Relaxed structures: R-3m PdCoO2(01-12) on Pm-3m TbHg(100)

4 cells of PdCoO2(01-12) on 5 of TbHg(100), with [4-3-11] along [012]; the film is strained by +3.7% and −4.8% in the plane and +1.2% along its normal. The learned potential PET-MAD placed the film on the substrate, for up to three pairs of terminations. DFT then relaxed up to 6 Å on each side of the interface, with the rest of the substrate held and the rest of the film rigid, and the same atoms of each slab alone.

The interface (20 Co, 20 Hg, 40 O, 20 Pd and 20 Tb atoms), relaxed in r2SCAN+rVV10:
120
Lattice="3.6946 7.3893 0 -7.3893 3.6946 0 0 0 38.4" pbc="T T F"
Hg -1.849 1.84 6.619
Hg -5.544 5.535 6.619
Hg -1.849 5.535 6.619
Hg 1.845 5.535 6.619
Hg -1.849 9.229 6.619
Tb -3.695 3.689 8.27
Tb -0.001 3.689 8.27
Tb -3.696 7.384 8.27
Tb -0.001 7.384 8.27
Tb -3.695 11.079 8.27
Hg -1.845 1.853 10.15
Hg -5.54 5.548 10.15
Hg -1.845 5.548 10.15
Hg 1.849 5.548 10.15
Hg -1.845 9.242 10.15
Tb 0 0 11.996
Tb -3.695 3.695 11.996
Tb 0 3.695 11.996
Tb -3.695 7.389 11.996
Tb 0 7.389 11.996
Hg -1.847 1.847 13.843
Hg -5.542 5.542 13.843
Hg -1.847 5.542 13.843
Hg 1.847 5.542 13.843
Hg -1.847 9.237 13.843
Tb 0.008 3.632 15.589
Tb -3.701 3.742 15.637
Tb -0.005 7.458 15.629
Tb -3.677 11.039 15.632
Tb -3.707 7.35 15.684
Hg 1.733 5.546 17.251
Hg -1.759 1.819 17.388
Hg -1.665 5.495 17.395
Hg -1.811 9.266 17.442
Hg -5.787 5.444 17.597
Tb -3.549 3.755 19.186
Tb -3.656 7.23 19.259
Tb 3.362 7.011 19.48
Tb -0.232 7.401 19.542
Tb 0.379 3.995 19.679
O -4.691 8.667 20.613
O 1.703 7.787 20.737
O -3.821 5.67 20.756
O -2.946 3.132 21.087
Co 1.236 6.022 21.392
Pd -2.031 6.339 21.543
Co -5.202 6.875 21.454
Co -4.474 4.109 21.641
Co 0.247 8.832 21.552
Pd -2.903 9.162 21.594
Pd -0.226 1.063 21.701
Pd -1.172 3.687 21.77
O 0.76 4.293 22.088
O -0.213 7.043 22.101
O -5.793 5.274 22.229
O -1.182 9.795 22.289
O 1.809 6.196 23.401
O -4.651 7.121 23.437
O -2.812 1.564 23.484
O -3.75 4.353 23.466
Co -4.284 2.615 24.046
Co 1.28 4.484 23.973
Co -5.211 5.417 24.021
Co 0.343 7.232 23.986
Pd -3.837 10.46 24.042
Pd -1.074 2.156 24.122
Pd -1.998 4.952 24.079
Pd -2.909 7.69 24.061
O 0.725 2.77 24.6
O -5.751 3.68 24.605
O -0.194 5.522 24.584
O -1.124 8.282 24.604
O -3.76 2.8 25.831
O 1.778 4.649 25.797
O -4.685 5.57 25.82
O 0.856 7.413 25.8
Pd -1.066 0.615 26.393
Co 1.242 2.929 26.394
Pd -1.99 3.386 26.393
Co -5.224 3.852 26.394
Co 0.318 5.7 26.394
Pd -2.914 6.157 26.393
Co -0.606 8.471 26.394
Pd -3.837 8.928 26.393
O -0.22 3.981 26.967
O -6.685 4.905 26.967
O -1.143 6.752 26.967
O -2.067 9.523 26.967
O -4.705 4.025 28.193
O 0.837 5.873 28.193
O -5.628 6.796 28.193
O -0.087 8.644 28.193
Pd -2.005 1.844 28.749
Pd -2.929 4.615 28.749
Pd 2.613 6.463 28.749
Pd -3.853 7.386 28.749
Co 0.304 4.156 28.78
Co -6.161 5.08 28.78
Co -0.619 6.927 28.78
Co -1.543 9.698 28.78
O -0.232 2.438 29.341
O -6.697 3.362 29.341
O -1.155 5.209 29.341
O -2.079 7.98 29.341
O -4.742 2.473 30.6
O 0.8 4.321 30.6
O -5.666 5.245 30.6
O -0.124 7.092 30.6
Co 0.192 2.579 31.128
Pd -2.921 3.08 31.066
Co -6.273 3.502 31.128
Co -0.731 5.35 31.128
Pd -3.845 5.851 31.066
Pd 1.697 7.698 31.066
Co -1.655 8.121 31.128
Pd -4.769 8.622 31.066
O -0.264 0.887 31.724
O -1.188 3.658 31.724
O -2.112 6.429 31.724
O -3.035 9.2 31.724

The strained slab of R-3m PdCoO2(01-12) alone (20 Co, 40 O and 20 Pd atoms), relaxed in r2SCAN+rVV10:
80
Lattice="3.6946 7.3893 0 -7.3893 3.6946 0 0 0 24" pbc="T T F"
O -2.786 3.102 6.681
O -3.71 5.873 6.681
O 1.832 7.72 6.681
O -4.634 8.644 6.681
Pd -0.122 0.911 7.323
Pd -1.045 3.682 7.324
Co -4.177 4.178 7.269
Co 1.365 6.025 7.269
Pd -1.969 6.453 7.324
Co -5.101 6.949 7.269
Co 0.441 8.796 7.269
Pd -2.893 9.224 7.323
O -4.777 2.438 7.814
O 0.765 4.286 7.814
O -5.7 5.209 7.814
O -0.158 7.057 7.814
O -2.818 1.552 9.058
O -3.741 4.322 9.058
O 1.8 6.17 9.058
O -4.665 7.093 9.058
Pd -1.048 2.141 9.637
Co -4.279 2.604 9.619
Co 1.263 4.451 9.618
Pd -1.971 4.912 9.637
Co -5.203 5.375 9.618
Co 0.339 7.222 9.618
Pd -2.895 7.683 9.637
Pd -3.819 10.454 9.637
O 0.724 2.732 10.203
O -5.741 3.656 10.203
O -0.199 5.503 10.203
O -1.123 8.274 10.203
O -3.757 2.777 11.427
O 1.785 4.625 11.427
O -4.681 5.548 11.427
O 0.861 7.396 11.427
Pd -1.061 0.593 12.001
Co 1.247 2.907 12.002
Pd -1.984 3.364 12.001
Co -5.218 3.831 12.002
Co 0.324 5.678 12.002
Pd -2.908 6.135 12.001
Co -0.6 8.449 12.002
Pd -3.832 8.906 12.001
O -0.214 3.959 12.575
O -6.679 4.883 12.575
O -1.138 6.731 12.575
O -2.061 9.502 12.575
O -4.699 4.004 13.801
O 0.843 5.851 13.801
O -5.623 6.775 13.801
O -0.081 8.622 13.801
Pd -2 1.823 14.357
Co 0.31 4.135 14.388
Pd -2.923 4.594 14.357
Co -6.156 5.058 14.388
Pd 2.619 6.441 14.357
Co -0.614 6.905 14.388
Pd -3.847 7.365 14.357
Co -1.537 9.677 14.388
O -0.226 2.417 14.949
O -1.15 5.188 14.949
O -2.073 7.959 14.949
O -2.997 10.73 14.949
O -4.736 2.452 16.208
O 0.805 4.299 16.208
O -5.66 5.223 16.208
O -0.118 7.07 16.208
Co 0.198 2.557 16.736
Pd -2.916 3.058 16.674
Co -6.268 3.481 16.736
Co -0.726 5.328 16.736
Pd -3.839 5.829 16.674
Pd 1.703 7.676 16.674
Co -1.649 8.099 16.736
Pd -4.763 8.6 16.674
O -0.259 0.866 17.333
O -1.182 3.637 17.333
O -2.106 6.408 17.333
O -3.03 9.179 17.333
